Relaxed structures from a DFT study of EtNH2 adsorbed on bare RuAl(110)

They can include metastable forms and reference structures, such as a clean host or a free molecule. Learned potentials proposed many of the starting structures, and made any amorphous part.

A slab (Al32C2H7NRu32), relaxed in r2SCAN+rVV10 with the first 32 atoms held:
74
Lattice="11.9071 0 0 -5.9535 8.4196 0 0 0 27" pbc="T T F"
Al 1.488 0 5
Al 4.465 0 5
Al 7.442 0 5
Al 10.419 0 5
Ru 0 2.105 5
Ru 2.977 2.105 5
Ru 5.954 2.105 5
Ru 8.93 2.105 5
Al -1.488 4.21 5
Al 1.488 4.21 5
Al 4.465 4.21 5
Al 7.442 4.21 5
Ru -2.977 6.315 5
Ru 0 6.315 5
Ru 2.977 6.315 5
Ru 5.954 6.315 5
Ru 0 0 7.105
Ru 2.977 0 7.105
Ru 5.954 0 7.105
Ru 8.93 0 7.105
Al -1.488 2.105 7.105
Al 1.488 2.105 7.105
Al 4.465 2.105 7.105
Al 7.442 2.105 7.105
Ru -2.977 4.21 7.105
Ru 0 4.21 7.105
Ru 2.977 4.21 7.105
Ru 5.954 4.21 7.105
Al -4.465 6.315 7.105
Al -1.488 6.315 7.105
Al 1.488 6.315 7.105
Al 4.465 6.315 7.105
Al 1.482 0.003 9.186
Al 4.471 0.003 9.187
Ru -0.003 2.113 9.192
Ru 2.975 2.111 9.193
Ru 5.959 2.113 9.19
Ru 8.931 2.1 9.19
Al -1.501 4.21 9.187
Al 1.504 4.21 9.214
Al 4.449 4.21 9.213
Al 7.456 4.21 9.191
Ru -2.977 6.32 9.191
Ru -0.004 6.307 9.191
Ru 2.976 6.309 9.194
Ru 5.958 6.306 9.19
Al 1.482 8.417 9.186
Al 4.472 8.416 9.187
Ru 0.004 0.002 11.297
Ru 2.971 0.005 11.275
Ru 5.956 0.001 11.291
Al 1.485 2.119 11.272
Al 4.466 2.102 11.258
Al 7.45 2.098 11.288
Al 10.413 2.095 11.288
Ru -2.971 4.21 11.309
Ru -0.032 4.211 11.269
Ru 5.98 4.208 11.269
Al -4.46 6.318 11.288
Al -1.495 6.327 11.288
Al 1.482 6.306 11.27
Al 4.475 6.315 11.261
Ru 2.977 8.413 11.274
Ru 2.99 4.21 11.439
N 3.028 4.266 13.655
H 2.945 5.25 13.892
H 2.16 3.836 13.963
H 5.079 4.111 13.983
H 4.183 2.616 14.19
C 4.163 3.687 14.408
C 4.072 3.946 15.9
H 4.08 5.017 16.113
H 3.16 3.518 16.321
H 4.922 3.495 16.414

A slab (Al32C2H7NRu32), relaxed in r2SCAN+rVV10 with the first 32 atoms held:
74
Lattice="11.9071 0 0 -5.9535 8.4196 0 0 0 27" pbc="T T F"
Al 1.488 0 5
Al 4.465 0 5
Al 7.442 0 5
Al 10.419 0 5
Ru 0 2.105 5
Ru 2.977 2.105 5
Ru 5.954 2.105 5
Ru 8.93 2.105 5
Al -1.488 4.21 5
Al 1.488 4.21 5
Al 4.465 4.21 5
Al 7.442 4.21 5
Ru -2.977 6.315 5
Ru 0 6.315 5
Ru 2.977 6.315 5
Ru 5.954 6.315 5
Ru 0 0 7.105
Ru 2.977 0 7.105
Ru 5.954 0 7.105
Ru 8.93 0 7.105
Al -1.488 2.105 7.105
Al 1.488 2.105 7.105
Al 4.465 2.105 7.105
Al 7.442 2.105 7.105
Ru -2.977 4.21 7.105
Ru 0 4.21 7.105
Ru 2.977 4.21 7.105
Ru 5.954 4.21 7.105
Al -4.465 6.315 7.105
Al -1.488 6.315 7.105
Al 1.488 6.315 7.105
Al 4.465 6.315 7.105
Al 1.48 0.004 9.186
Al 4.472 0.004 9.185
Ru -0.004 2.113 9.191
Ru 2.974 2.111 9.193
Ru 5.96 2.114 9.189
Ru 8.931 2.1 9.19
Al -1.503 4.211 9.187
Al 1.505 4.21 9.216
Al 4.448 4.21 9.216
Al 7.456 4.21 9.191
Ru -2.977 6.322 9.191
Ru -0.005 6.306 9.191
Ru 2.976 6.309 9.195
Ru 5.958 6.306 9.19
Al 1.482 8.416 9.188
Al 4.472 8.416 9.187
Ru 0.002 0.003 11.298
Ru 2.973 0.007 11.274
Ru 5.953 0.003 11.29
Al 1.482 2.119 11.269
Al 4.469 2.111 11.251
Al 7.452 2.095 11.289
Al 10.412 2.097 11.288
Ru -2.974 4.21 11.309
Ru -0.034 4.212 11.268
Ru 5.983 4.205 11.271
Al -4.46 6.32 11.288
Al -1.495 6.327 11.289
Al 1.479 6.31 11.267
Al 4.478 6.309 11.26
Ru 2.981 8.411 11.275
Ru 2.981 4.207 11.449
N 2.986 4.322 13.678
H 2.97 5.324 13.831
H 3.642 1.674 13.929
H 4.996 3.812 13.962
H 2.081 3.981 13.987
C 4.057 3.718 14.517
C 3.757 2.271 14.838
H 4.572 1.837 15.419
H 2.837 2.18 15.421
H 4.157 4.293 15.444

A slab (Al32C2H7NRu32), relaxed in rev-vdW-DF2 with the first 32 atoms held:
74
Lattice="11.9714 0 0 -5.9857 8.465 0 0 0 27.1458" pbc="T T F"
Al 1.496 0 5.027
Al 4.489 0 5.027
Al 7.482 0 5.027
Al 10.475 0 5.027
Ru 0 2.116 5.027
Ru 2.993 2.116 5.027
Ru 5.986 2.116 5.027
Ru 8.978 2.116 5.027
Al -1.496 4.233 5.027
Al 1.496 4.233 5.027
Al 4.489 4.233 5.027
Al 7.482 4.233 5.027
Ru -2.993 6.349 5.027
Ru 0 6.349 5.027
Ru 2.993 6.349 5.027
Ru 5.986 6.349 5.027
Ru 0 0 7.143
Ru 2.993 0 7.143
Ru 5.986 0 7.143
Ru 8.978 0 7.143
Al -1.496 2.116 7.143
Al 1.496 2.116 7.143
Al 4.489 2.116 7.143
Al 7.482 2.116 7.143
Ru -2.993 4.233 7.143
Ru 0 4.233 7.143
Ru 2.993 4.233 7.143
Ru 5.986 4.233 7.143
Al -4.489 6.349 7.143
Al -1.496 6.349 7.143
Al 1.496 6.349 7.143
Al 4.489 6.349 7.143
Al 1.491 0.003 9.228
Al 4.494 0.004 9.231
Ru -0.003 2.124 9.24
Ru 2.991 2.124 9.24
Ru 5.99 2.126 9.239
Ru 8.979 2.115 9.239
Al -1.507 4.233 9.226
Al 7.489 4.233 9.238
Ru -0.003 6.341 9.24
Ru 2.991 6.341 9.24
Ru 5.99 6.341 9.239
Ru -2.992 6.352 9.24
Al 1.492 8.463 9.228
Al 4.494 8.463 9.231
Al 1.516 4.232 9.264
Al 4.474 4.234 9.262
Ru 0.008 0.003 11.335
Ru 2.983 0 11.32
Al 1.495 2.13 11.346
Al 4.488 2.104 11.332
Ru -2.979 4.233 11.341
Ru -0.037 4.232 11.314
Ru 5.999 4.229 11.337
Al 1.493 6.338 11.348
Al 4.493 6.36 11.335
Ru 0.006 8.463 11.33
Ru 2.987 8.462 11.319
Al 7.487 2.116 11.368
Al 10.47 2.101 11.373
Al -4.488 6.345 11.368
Al -1.501 6.364 11.374
Ru 3.01 4.233 11.48
H 5.754 4.092 13.517
N 2.957 4.264 13.726
H 2.01 3.921 13.916
H 2.954 5.255 13.99
H 3.958 2.491 14.239
C 5.312 4.155 14.543
C 3.931 3.537 14.586
H 5.301 5.216 14.833
H 5.997 3.614 15.211
H 3.562 3.534 15.627

A slab (Al32C2H7NRu32), relaxed in vdW-DF2 with the first 32 atoms held:
74
Lattice="12.2309 0 0 -6.1155 8.6486 0 0 0 27.7344" pbc="T T F"
Al 1.528 0 5.136
Al 4.586 0 5.136
Al 7.644 0 5.136
Al 10.702 0 5.136
Ru 0 2.162 5.136
Ru 3.058 2.162 5.136
Ru 6.116 2.162 5.136
Ru 9.173 2.162 5.136
Al -1.529 4.324 5.136
Al 1.529 4.324 5.136
Al 4.586 4.324 5.136
Al 7.644 4.324 5.136
Ru -3.058 6.487 5.136
Ru 0 6.487 5.136
Ru 3.058 6.487 5.136
Ru 6.116 6.487 5.136
Ru 0 0 7.298
Ru 3.058 0 7.298
Ru 6.116 0 7.298
Ru 9.173 0 7.298
Al -1.528 2.162 7.298
Al 1.529 2.162 7.298
Al 4.586 2.162 7.298
Al 7.644 2.162 7.298
Ru -3.058 4.324 7.298
Ru 0 4.324 7.298
Ru 3.058 4.324 7.298
Ru 6.116 4.324 7.298
Al -4.586 6.487 7.298
Al -1.528 6.487 7.298
Al 1.529 6.487 7.298
Al 4.586 6.487 7.298
Al 1.522 0.003 9.427
Al 4.592 0.004 9.43
Ru -0.003 2.171 9.436
Ru 3.056 2.172 9.439
Ru 6.12 2.171 9.435
Ru 9.174 2.159 9.436
Al -1.541 4.325 9.425
Al 7.654 4.325 9.433
Ru -3.058 6.49 9.437
Ru -0.003 6.478 9.436
Ru 3.057 6.477 9.44
Ru 6.119 6.478 9.436
Al 1.523 8.646 9.428
Al 4.593 8.646 9.43
Al 1.554 4.324 9.469
Al 4.565 4.325 9.462
Ru 0.005 0.002 11.587
Ru 3.049 -0.001 11.569
Al 10.696 2.148 11.613
Al 1.525 2.173 11.584
Al 4.586 2.151 11.574
Al 7.65 2.157 11.61
Ru -3.05 4.324 11.592
Ru -0.039 4.323 11.563
Ru 6.135 4.321 11.571
Al -4.584 6.486 11.61
Al -1.534 6.5 11.614
Al 1.524 6.477 11.584
Al 4.59 6.493 11.578
Ru 0.004 8.646 11.582
Ru 3.054 8.646 11.569
Ru 3.073 4.323 11.749
H 5.741 4.202 14.111
N 2.946 4.368 14.106
H 1.985 4.066 14.255
H 2.969 5.353 14.371
H 3.897 2.568 14.655
C 3.857 3.594 15.027
C 5.256 4.207 15.095
H 5.22 5.242 15.448
H 5.883 3.632 15.78
H 3.416 3.57 16.03
